Relaxed structures from a DFT study of an ordered alloy with B on 1 of 8 Al sites in AlN (P63mc); wurtzite structure, neutral Al7BN8 cell of symmetry P3m1, in shear on (10-10) along [-12-10]

They can include metastable forms, forms that only their symmetry keeps from distorting, and reference structures, such as a clean host or a free molecule. Many lattices were held, and may come from another functional.

The crystal with its guest (Al7BN8), relaxed in r2SCAN with the lattice free:
{"group": "P3m1", "cell": {"a": 6.096, "c": 4.864}, "sites": [["Al", "1a", 0, 0, 0.4997], ["Al", "3d", 0.1658, 0.3316, 0.9984], ["Al", "3d", 0.5046, 0.0093, 0.4946], ["B", "1c", "2/3", "1/3", 0.0057], ["N", "1a", 0, 0, 0.8822], ["N", "1c", "2/3", "1/3", 0.334], ["N", "3d", 0.1676, 0.3353, 0.3847], ["N", "3d", 0.5159, 0.0318, 0.8871]]}

The crystal with its guest (7 Al, 1 B and 8 N atoms), relaxed in r2SCAN with its shear strain held at 1.4% and its other strains free:
16
Lattice="-0.0044 4.8639 0 -2.9734 0.0003 5.2806 3.1212 0.0003 5.2806" pbc="T T T"
Al 0.061 2.406 1.737
N 0.159 4.316 1.677
N 0.047 1.872 3.516
Al 0.057 4.857 3.527
Al -1.465 2.406 4.45
Al 1.582 2.431 4.4
N 1.577 4.291 4.401
N -1.469 4.315 4.569
B -1.445 0.028 6.161
N -1.435 1.625 6.16
N 1.615 1.872 6.17
Al 1.606 4.856 6.151
Al 0.05 2.406 7.015
N -0.057 4.313 6.957
N 0.139 1.871 8.794
Al 0.115 4.856 8.803

The crystal with its guest (7 Al, 1 B and 8 N atoms), relaxed in r2SCAN with its shear strain held at 3.5% and its other strains free:
16
Lattice="-0.011 4.8628 0 -2.8602 0.0008 5.2852 3.2298 0.0008 5.2852" pbc="T T T"
Al 0.089 2.408 1.74
N 0.179 4.319 1.681
N 0.131 1.873 3.519
Al 0.131 4.857 3.533
Al 1.67 2.43 4.405
N 1.656 4.291 4.406
Al -1.377 2.405 4.454
N -1.385 4.314 4.574
B -1.326 0.03 6.165
N -1.301 1.625 6.165
N 1.751 1.872 6.174
Al 1.728 4.856 6.156
Al 0.19 2.404 7.021
N 0.075 4.311 6.964
N 0.334 1.871 8.799
Al 0.301 4.854 8.807

The crystal with its guest (7 Al, 1 B and 8 N atoms), relaxed in r2SCAN with its shear strain held at 7% and its other strains free:
16
Lattice="-0.0239 4.8576 0 -2.667 0.0029 5.303 3.4061 0.0029 5.303" pbc="T T T"
N 0.208 4.32 1.695
Al 0.134 2.406 1.75
N 0.271 1.875 3.526
Al 0.253 4.854 3.549
Al 1.813 2.429 4.419
N 1.783 4.289 4.426
Al -1.227 2.403 4.471
N -1.245 4.311 4.597
B -1.129 0.034 6.185
N -1.075 1.626 6.18
N 1.975 1.873 6.185
Al 1.927 4.852 6.173
Al 0.422 2.401 7.044
N 0.296 4.304 6.996
N 0.66 1.872 8.819
Al 0.607 4.851 8.83

The crystal with its guest (7 Al, 1 B and 8 N atoms), relaxed in r2SCAN with its shear strain held at 10.5% and its other strains free:
16
Lattice="-0.0377 4.849 0 -2.4694 0.0052 5.3296 3.5781 0.0052 5.3296" pbc="T T T"
N 0.234 4.318 1.714
Al 0.177 2.403 1.765
N 0.411 1.877 3.536
Al 0.376 4.846 3.568
Al 1.953 2.425 4.443
Al -1.075 2.4 4.497
N 1.908 4.284 4.455
N -1.103 4.306 4.631
B -0.933 0.043 6.21
N -0.849 1.626 6.203
N 2.196 1.873 6.204
Al 2.122 4.844 6.2
N 0.521 4.293 7.046
Al 0.654 2.396 7.082
N 0.987 1.873 8.851
Al 0.913 4.843 8.868

The crystal with its guest (7 Al, 1 B and 8 N atoms), relaxed in r2SCAN with its shear strain held at 14% and its other strains free:
16
Lattice="-0.135 4.8485 0 -2.3202 -0.0573 5.3859 3.7984 -0.0573 5.3859" pbc="T T T"
N 0.227 4.326 1.684
Al 0.182 2.403 1.763
N 0.507 1.875 3.543
Al 0.575 -0.018 3.582
Al -0.993 2.366 4.523
Al 2.073 2.368 4.51
N 1.954 4.232 4.528
N -1.067 4.288 4.681
B -1.017 0.072 6.078
N -0.698 1.56 6.222
N 2.412 1.775 6.263
Al 2.24 4.748 6.292
Al 0.895 2.262 7.213
N 0.917 4.093 7.31
N 1.266 1.735 8.99
Al 1.135 4.714 8.993

The crystal with its guest (7 Al, 1 B and 8 N atoms), relaxed in r2SCAN with its shear strain held at 8.75% and its other strains free:
16
Lattice="-0.031 4.8541 0 -2.5684 0.0039 5.3155 3.4923 0.0039 5.3155" pbc="T T T"
N 0.222 4.32 1.704
Al 0.156 2.405 1.758
N 0.342 1.876 3.532
Al 0.314 4.851 3.558
Al 1.883 2.427 4.432
N 1.845 4.287 4.439
Al -1.151 2.403 4.484
N -1.175 4.31 4.612
B -1.031 0.038 6.196
N -0.962 1.626 6.191
N 2.085 1.872 6.195
Al 2.025 4.848 6.185
N 0.408 4.299 7.018
Al 0.538 2.399 7.062
N 0.823 1.873 8.834
Al 0.759 4.848 8.847

The crystal with its guest (7 Al, 1 B and 8 N atoms), relaxed in r2SCAN with its shear strain held at 12.06% and its other strains free:
16
Lattice="-0.044 4.844 0 -2.3804 0.0066 5.3437 3.6537 0.0066 5.3437" pbc="T T T"
N 0.245 4.317 1.725
Al 0.196 2.401 1.772
N 0.474 1.879 3.541
Al 0.431 4.843 3.578
Al -1.008 2.398 4.511
Al 2.016 2.423 4.456
N 1.963 4.282 4.471
N -1.039 4.304 4.65
B -0.847 0.047 6.221
N -0.748 1.626 6.214
N 2.294 1.872 6.213
Al 2.208 4.838 6.214
Al 0.757 2.392 7.102
N 0.623 4.287 7.075
N 1.132 1.874 8.868
Al 1.05 4.839 8.888

The crystal with its guest (7 Al, 1 B and 8 N atoms), relaxed in r2SCAN with its shear strain held at 13.03% and its other strains free:
16
Lattice="-0.0501 4.8405 0 -2.3252 0.0047 5.3528 3.701 0.0047 5.3528" pbc="T T T"
N 0.25 4.315 1.73
Al 0.206 2.399 1.777
N 0.513 1.878 3.544
Al 0.464 4.838 3.583
Al -0.965 2.394 4.52
Al 2.053 2.419 4.465
N 1.995 4.278 4.482
N -1.001 4.3 4.662
B -0.798 0.048 6.224
N -0.686 1.622 6.221
N 2.353 1.869 6.22
Al 2.259 4.831 6.224
Al 0.821 2.386 7.117
N 0.686 4.279 7.095
N 1.222 1.87 8.88
Al 1.132 4.831 8.9

The crystal with its guest (7 Al, 1 B and 8 N atoms), relaxed in r2SCAN with its shear strain held at 13.51% and its other strains free:
16
Lattice="-0.0557 4.8387 0 -2.2989 0.0014 5.3573 3.7254 0.0014 5.3573" pbc="T T T"
N 0.251 4.314 1.732
Al 0.21 2.397 1.779
N 0.53 1.876 3.544
Al 0.479 4.834 3.585
Al -0.946 2.39 4.524
Al 2.072 2.415 4.47
N 2.009 4.274 4.488
N -0.986 4.297 4.668
B -0.78 0.047 6.221
N -0.657 1.618 6.224
N 2.382 1.864 6.223
Al 2.281 4.825 6.23
Al 0.852 2.379 7.125
N 0.72 4.27 7.108
N 1.266 1.864 8.888
Al 1.17 4.823 8.907

The crystal with its guest (7 Al, 1 B and 8 N atoms), relaxed in r2SCAN with its shear strain held at 13.51% and its other strains free:
16
Lattice="-0.1332 4.851 0 -2.3481 -0.0587 5.3796 3.7745 -0.0587 5.3796" pbc="T T T"
N 0.222 4.327 1.682
Al 0.175 2.404 1.762
N 0.488 1.873 3.542
Al 0.555 -0.02 3.58
Al -1.015 2.365 4.518
Al 2.054 2.367 4.505
N 1.939 4.232 4.52
N -1.088 4.287 4.676
B -1.043 0.07 6.075
N -0.731 1.559 6.217
N 2.383 1.773 6.257
Al 2.214 4.749 6.284
Al 0.861 2.263 7.2
N 0.885 4.095 7.296
N 1.22 1.735 8.978
Al 1.092 4.716 8.981

The crystal with its guest (7 Al, 1 B and 8 N atoms), relaxed in r2SCAN with its shear strain held at 13.03% and its other strains free:
16
Lattice="-0.1313 4.8525 0 -2.3754 -0.0592 5.3741 3.7511 -0.0592 5.3741" pbc="T T T"
N 0.218 4.328 1.68
Al 0.169 2.405 1.761
N 0.468 1.872 3.541
Al 0.535 -0.02 3.578
Al -1.036 2.366 4.514
Al 2.035 2.367 4.499
N 1.922 4.232 4.512
N -1.108 4.288 4.672
B -1.069 0.069 6.072
N -0.762 1.56 6.214
N 2.354 1.772 6.252
Al 2.188 4.749 6.277
Al 0.83 2.264 7.191
N 0.853 4.097 7.283
N 1.176 1.735 8.97
Al 1.049 4.717 8.97

The crystal with its guest (7 Al, 1 B and 8 N atoms), relaxed in r2SCAN with its shear strain held at 12.55% and its other strains free:
16
Lattice="-0.0569 4.8425 0 -2.3576 -0.004 5.3484 3.6827 -0.004 5.3484" pbc="T T T"
N 0.242 4.315 1.722
Al 0.196 2.398 1.772
N 0.489 1.876 3.541
Al 0.442 4.836 3.579
Al -0.993 2.389 4.514
Al 2.033 2.413 4.462
N 1.971 4.272 4.478
N -1.031 4.298 4.658
B -0.852 0.044 6.201
N -0.724 1.613 6.215
N 2.323 1.857 6.217
Al 2.224 4.822 6.223
Al 0.789 2.373 7.114
N 0.667 4.261 7.1
N 1.174 1.854 8.88
Al 1.081 4.817 8.895

The crystal with its guest (Al7BN8), relaxed in PBEsol with the lattice free:
{"group": "P3m1", "cell": {"a": 6.11, "c": 4.87}, "sites": [["Al", "1b", "1/3", "2/3", 0.5007], ["Al", "3d", 0.0012, 0.5006, 0.0021], ["Al", "3d", 0.3232, 0.1616, 0.5052], ["B", "1a", 0, 0, 0.9952], ["N", "1a", 0, 0, 0.668], ["N", "1b", "1/3", "2/3", 0.1175], ["N", "3d", 0.2988, 0.1494, 0.1121], ["N", "3d", 0.5012, 0.0024, 0.6148]]}

The crystal with its guest (7 Al, 1 B and 8 N atoms), relaxed in PBEsol with its shear strain held at 1.4% and its other strains free:
16
Lattice="-0.0039 4.8699 0 -2.9803 0.0001 5.2921 3.1284 0.0001 5.2921" pbc="T T T"
Al 0.065 2.41 1.739
N 0.171 4.326 1.674
N 0.046 1.876 3.523
Al 0.056 4.86 3.534
Al 1.587 2.432 4.41
N 1.581 4.298 4.41
Al -1.468 2.41 4.464
N -1.471 4.324 4.593
B -1.447 0.023 6.174
N -1.438 1.617 6.174
N 1.619 1.876 6.186
Al 1.61 4.86 6.167
Al 0.046 2.409 7.028
N -0.071 4.323 6.964
N 0.142 1.876 8.812
Al 0.119 4.859 8.821

The crystal with its guest (7 Al, 1 B and 8 N atoms), relaxed in PBEsol with its shear strain held at 3.5% and its other strains free:
16
Lattice="-0.0095 4.8684 0 -2.8662 0.0012 5.2978 3.2366 0.0012 5.2978" pbc="T T T"
Al 0.092 2.41 1.743
N 0.19 4.327 1.68
N 0.132 1.877 3.526
Al 0.131 4.86 3.54
Al 1.675 2.432 4.415
N 1.661 4.298 4.417
Al -1.378 2.409 4.469
N -1.386 4.324 4.601
B -1.325 0.025 6.182
N -1.303 1.618 6.179
N 1.755 1.877 6.19
Al 1.734 4.859 6.173
Al 0.186 2.408 7.034
N 0.06 4.321 6.972
N 0.339 1.877 8.817
Al 0.305 4.859 8.827

The crystal with its guest (7 Al, 1 B and 8 N atoms), relaxed in PBEsol with its shear strain held at 7% and its other strains free:
16
Lattice="-0.0193 4.8631 0 -2.6711 0.0038 5.3164 3.4119 0.0038 5.3164" pbc="T T T"
N 0.218 4.327 1.696
Al 0.137 2.409 1.754
N 0.274 1.879 3.535
Al 0.257 4.856 3.557
Al 1.818 2.43 4.43
N 1.792 4.296 4.437
Al -1.226 2.408 4.488
N -1.242 4.321 4.625
B -1.119 0.029 6.204
N -1.075 1.619 6.196
N 1.98 1.879 6.202
Al 1.936 4.856 6.19
N 0.28 4.317 7.002
Al 0.418 2.407 7.059
N 0.668 1.88 8.837
Al 0.617 4.856 8.851

The crystal with its guest (7 Al, 1 B and 8 N atoms), relaxed in PBEsol with its shear strain held at 10.5% and its other strains free:
16
Lattice="-0.0299 4.854 0 -2.471 0.0081 5.3431 3.5822 0.0081 5.3431" pbc="T T T"
N 0.243 4.325 1.719
Al 0.181 2.406 1.77
N 0.417 1.882 3.545
Al 0.382 4.85 3.577
Al -1.071 2.404 4.516
Al 1.96 2.429 4.453
N 1.919 4.294 4.465
N -1.096 4.315 4.659
B -0.912 0.036 6.236
N -0.845 1.62 6.221
N 2.201 1.882 6.219
Al 2.135 4.851 6.215
N 0.499 4.311 7.046
Al 0.65 2.404 7.095
N 0.998 1.886 8.867
Al 0.929 4.852 8.887

The crystal with its guest (7 Al, 1 B and 8 N atoms), relaxed in PBEsol with its shear strain held at 14% and its other strains free:
16
Lattice="-0.0408 4.8403 0 -2.2658 0.0143 5.3774 3.7474 0.0143 5.3774" pbc="T T T"
N 0.265 4.32 1.749
Al 0.221 2.4 1.79
N 0.561 1.885 3.558
Al 0.508 4.839 3.6
Al 2.101 2.425 4.482
N 2.045 4.289 4.502
Al -0.914 2.4 4.552
N -0.946 4.31 4.706
N 2.419 1.886 6.239
Al 2.33 4.841 6.246
B -0.704 0.047 6.277
N -0.614 1.624 6.251
Al 0.881 2.401 7.143
N 0.718 4.305 7.105
N 1.331 1.894 8.905
Al 1.242 4.845 8.934

The crystal with its guest (7 Al, 1 B and 8 N atoms), relaxed in PBEsol with its shear strain held at 17.5% and its other strains free:
16
Lattice="-0.0525 4.8218 0 -2.0572 0.0193 5.4141 3.9091 0.0193 5.4141" pbc="T T T"
Al 0.256 2.389 1.814
N 0.282 4.311 1.782
N 0.706 1.886 3.568
Al 0.638 4.82 3.624
Al 2.24 2.416 4.512
N 2.172 4.278 4.543
Al -0.754 2.391 4.593
N -0.793 4.299 4.758
B -0.497 0.057 6.319
N -0.384 1.625 6.284
N 2.632 1.888 6.259
Al 2.521 4.825 6.278
Al 1.109 2.393 7.196
N 0.936 4.294 7.171
N 1.667 1.9 8.943
Al 1.558 4.831 8.983

The crystal with its guest (7 Al, 1 B and 8 N atoms), relaxed in PBEsol with its shear strain held at 24.5% and its other strains free:
16
Lattice="-0.0506 4.7667 0 -1.6138 0.0357 5.4786 4.2065 0.0357 5.4786" pbc="T T T"
Al 0.249 2.332 1.922
N 0.264 4.274 1.893
N 1.042 1.885 3.599
Al 0.96 4.758 3.66
Al 2.563 2.4 4.543
N 2.499 4.254 4.577
Al -0.381 2.372 4.706
N -0.418 4.272 4.883
N 3.012 1.893 6.26
Al 2.892 4.778 6.3
B -0.056 0.074 6.427
N 0.036 1.628 6.374
Al 1.522 2.377 7.278
N 1.332 4.28 7.253
N 2.417 1.942 8.952
Al 2.3 4.795 9.031

The crystal with its guest (7 Al, 1 B and 8 N atoms), relaxed in PBEsol with its shear strain held at 22.75% and its other strains free:
16
Lattice="-0.0651 4.7822 0 -1.7374 0.0244 5.4656 4.1449 0.0244 5.4656" pbc="T T T"
N 0.292 4.286 1.838
Al 0.284 2.357 1.865
N 0.942 1.885 3.58
Al 0.857 4.773 3.645
Al 2.463 2.396 4.555
N 2.382 4.254 4.595
Al -0.496 2.37 4.66
N -0.541 4.275 4.838
N -0.054 1.621 6.333
N 2.934 1.882 6.28
Al 2.796 4.781 6.317
B -0.196 0.071 6.37
Al 1.434 2.368 7.275
N 1.256 4.267 7.273
N 2.195 1.91 8.983
Al 2.061 4.793 9.042

The crystal with its guest (7 Al, 1 B and 8 N atoms), relaxed in PBEsol with its shear strain held at 21% and its other strains free:
16
Lattice="-0.0624 4.797 0 -1.8448 0.0243 5.45 4.0671 0.0243 5.45" pbc="T T T"
Al 0.28 2.371 1.846
N 0.291 4.296 1.82
N 0.859 1.887 3.577
Al 0.779 4.792 3.641
Al 2.385 2.405 4.542
Al -0.586 2.379 4.637
N 2.307 4.265 4.58
N -0.631 4.285 4.813
N -0.161 1.624 6.317
N 2.837 1.887 6.275
Al 2.706 4.8 6.306
B -0.293 0.068 6.356
Al 1.329 2.38 7.25
N 1.15 4.279 7.239
N 2.013 1.909 8.974
Al 1.887 4.81 9.026

The crystal with its guest (Al7BN8), relaxed in RPBE with the lattice free:
{"group": "P3m1", "cell": {"a": 6.173, "c": 4.928}, "sites": [["Al", "1a", 0, 0, 0.5], ["Al", "3d", 0.1658, 0.3316, 0.0015], ["Al", "3d", 0.5048, 0.0097, 0.5053], ["B", "1c", "2/3", "1/3", 0.9948], ["N", "1a", 0, 0, 0.1176], ["N", "1c", "2/3", "1/3", 0.6677], ["N", "3d", 0.1677, 0.3354, 0.6151], ["N", "3d", 0.5167, 0.0335, 0.1127]]}

The crystal with its guest (7 Al, 1 B and 8 N atoms), relaxed in RPBE with its shear strain held at 1.4% and its other strains free:
16
Lattice="-0.0044 4.9282 0 -3.011 0.0001 5.3464 3.1607 0.0001 5.3464" pbc="T T T"
N 0.168 4.375 1.694
Al 0.064 2.439 1.758
N 0.048 1.897 3.56
Al 0.058 4.921 3.571
Al -1.483 2.438 4.507
Al 1.603 2.464 4.455
N 1.597 4.349 4.456
N -1.487 4.373 4.635
B -1.463 0.026 6.238
N -1.453 1.638 6.237
N 1.636 1.897 6.248
Al 1.626 4.921 6.228
N -0.066 4.371 7.039
Al 0.049 2.437 7.102
N 0.142 1.897 8.904
Al 0.117 4.921 8.913

The crystal with its guest (7 Al, 1 B and 8 N atoms), relaxed in RPBE with its shear strain held at 3.5% and its other strains free:
16
Lattice="-0.0112 4.9269 0 -2.896 0.0011 5.3519 3.2702 0.0011 5.3519" pbc="T T T"
N 0.188 4.376 1.699
Al 0.092 2.439 1.761
N 0.133 1.899 3.563
Al 0.132 4.921 3.578
Al -1.393 2.438 4.512
Al 1.692 2.464 4.46
N 1.677 4.349 4.462
N -1.402 4.373 4.642
B -1.342 0.027 6.244
N -1.317 1.639 6.242
Al 1.749 4.92 6.234
N 1.773 1.897 6.251
N 0.067 4.369 7.047
Al 0.191 2.436 7.108
N 0.34 1.897 8.909
Al 0.303 4.92 8.919

The crystal with its guest (7 Al, 1 B and 8 N atoms), relaxed in RPBE with its shear strain held at 7% and its other strains free:
16
Lattice="-0.0239 4.9223 0 -2.7001 0.0033 5.3697 3.4485 0.0033 5.3697" pbc="T T T"
N 0.217 4.378 1.713
Al 0.138 2.438 1.772
N 0.275 1.901 3.571
Al 0.256 4.919 3.594
Al -1.241 2.436 4.53
Al 1.836 2.463 4.475
N 1.806 4.347 4.481
N -1.259 4.37 4.664
B -1.141 0.032 6.264
N -1.089 1.639 6.258
N 1.999 1.899 6.264
Al 1.95 4.918 6.251
Al 0.426 2.434 7.132
N 0.29 4.363 7.078
N 0.67 1.899 8.929
Al 0.614 4.918 8.941

The crystal with its guest (7 Al, 1 B and 8 N atoms), relaxed in RPBE with its shear strain held at 10.5% and its other strains free:
16
Lattice="-0.038 4.9142 0 -2.5004 0.0054 5.3953 3.623 0.0054 5.3953" pbc="T T T"
N 0.242 4.377 1.733
Al 0.181 2.436 1.786
N 0.417 1.903 3.58
Al 0.379 4.912 3.613
Al 1.98 2.46 4.497
N 1.932 4.342 4.509
Al -1.087 2.432 4.555
N -1.115 4.364 4.697
B -0.941 0.04 6.289
N -0.859 1.639 6.281
N 2.223 1.899 6.28
Al 2.147 4.91 6.276
N 0.515 4.353 7.124
Al 0.661 2.43 7.168
N 1.001 1.9 8.959
Al 0.923 4.91 8.976

The crystal with its guest (7 Al, 1 B and 8 N atoms), relaxed in RPBE with its shear strain held at 14% and its other strains free:
16
Lattice="-0.1441 4.9171 0 -2.3547 -0.06 5.4554 3.8515 -0.06 5.4554" pbc="T T T"
N 0.234 4.388 1.704
Al 0.181 2.438 1.783
Al 0.579 -0.018 3.63
N 0.507 1.9 3.589
Al -1.014 2.397 4.582
Al 2.097 2.403 4.568
N 1.974 4.291 4.585
N -1.091 4.347 4.748
B -1.042 0.074 6.151
N -0.718 1.574 6.301
N 2.442 1.792 6.342
Al 2.265 4.811 6.373
Al 0.909 2.294 7.306
N 0.937 4.144 7.409
N 1.275 1.758 9.106
Al 1.14 4.78 9.109

The crystal with its guest (7 Al, 1 B and 8 N atoms), relaxed in RPBE with its shear strain held at 8.75% and its other strains free:
16
Lattice="-0.03 4.9188 0 -2.6005 0.0047 5.3818 3.536 0.0047 5.3818" pbc="T T T"
N 0.231 4.378 1.723
Al 0.16 2.438 1.779
N 0.347 1.902 3.576
Al 0.317 4.916 3.603
Al -1.164 2.435 4.542
Al 1.909 2.463 4.486
N 1.87 4.346 4.494
N -1.186 4.368 4.68
B -1.041 0.036 6.276
N -0.974 1.64 6.269
N 2.112 1.9 6.272
Al 2.05 4.915 6.263
Al 0.543 2.433 7.148
N 0.403 4.359 7.099
N 0.835 1.9 8.943
Al 0.769 4.915 8.957

The crystal with its guest (7 Al, 1 B and 8 N atoms), relaxed in RPBE with its shear strain held at 11.95% and its other strains free:
16
Lattice="-0.0442 4.9098 0 -2.4161 0.0065 5.4089 3.6937 0.0065 5.4089" pbc="T T T"
N 0.252 4.375 1.743
Al 0.199 2.434 1.793
N 0.476 1.904 3.585
Al 0.43 4.909 3.623
Al 2.038 2.458 4.509
N 1.984 4.34 4.525
Al -1.023 2.43 4.569
N -1.054 4.362 4.716
B -0.859 0.043 6.301
N -0.764 1.639 6.292
N 2.315 1.899 6.289
Al 2.228 4.906 6.289
Al 0.758 2.426 7.187
N 0.61 4.348 7.151
N 1.138 1.901 8.975
Al 1.051 4.907 8.995

The crystal with its guest (7 Al, 1 B and 8 N atoms), relaxed in RPBE with its shear strain held at 12.98% and its other strains free:
16
Lattice="-0.0491 4.9063 0 -2.3564 0.0051 5.4186 3.7441 0.0051 5.4186" pbc="T T T"
Al 0.21 2.431 1.797
N 0.258 4.373 1.751
N 0.518 1.904 3.587
Al 0.466 4.905 3.629
Al 2.079 2.456 4.517
N 2.02 4.338 4.536
Al -0.977 2.426 4.579
N -1.012 4.358 4.73
B -0.803 0.044 6.307
N -0.697 1.636 6.3
N 2.379 1.896 6.294
Al 2.284 4.9 6.3
Al 0.828 2.42 7.202
N 0.678 4.339 7.171
N 1.236 1.898 8.988
Al 1.142 4.9 9.009

The crystal with its guest (7 Al, 1 B and 8 N atoms), relaxed in RPBE with its shear strain held at 12.98% and its other strains free:
16
Lattice="-0.1405 4.9204 0 -2.414 -0.0647 5.4441 3.8017 -0.0647 5.4441" pbc="T T T"
N 0.223 4.388 1.697
Al 0.167 2.438 1.78
Al 0.536 -0.019 3.626
N 0.464 1.898 3.587
Al -1.061 2.396 4.573
Al 2.057 2.399 4.555
N 1.937 4.288 4.569
N -1.134 4.346 4.74
B -1.102 0.068 6.144
N -0.785 1.57 6.293
N 2.38 1.789 6.331
Al 2.21 4.81 6.358
Al 0.841 2.29 7.287
N 0.874 4.141 7.385
N 1.179 1.749 9.088
Al 1.049 4.775 9.09

The crystal with its guest (7 Al, 1 B and 8 N atoms), relaxed in RPBE with its shear strain held at 12.46% and its other strains free:
16
Lattice="-0.0565 4.9082 0 -2.3915 -0.0015 5.4131 3.7237 -0.0015 5.4131" pbc="T T T"
N 0.249 4.374 1.741
Al 0.2 2.432 1.793
N 0.492 1.902 3.585
Al 0.441 4.904 3.624
Al 2.057 2.45 4.515
N 1.994 4.332 4.531
Al -1.007 2.424 4.572
N -1.044 4.358 4.724
B -0.859 0.043 6.283
N -0.739 1.63 6.292
N 2.346 1.886 6.293
Al 2.246 4.892 6.297
Al 0.792 2.411 7.197
N 0.656 4.326 7.175
N 1.182 1.885 8.985
Al 1.085 4.889 9.001
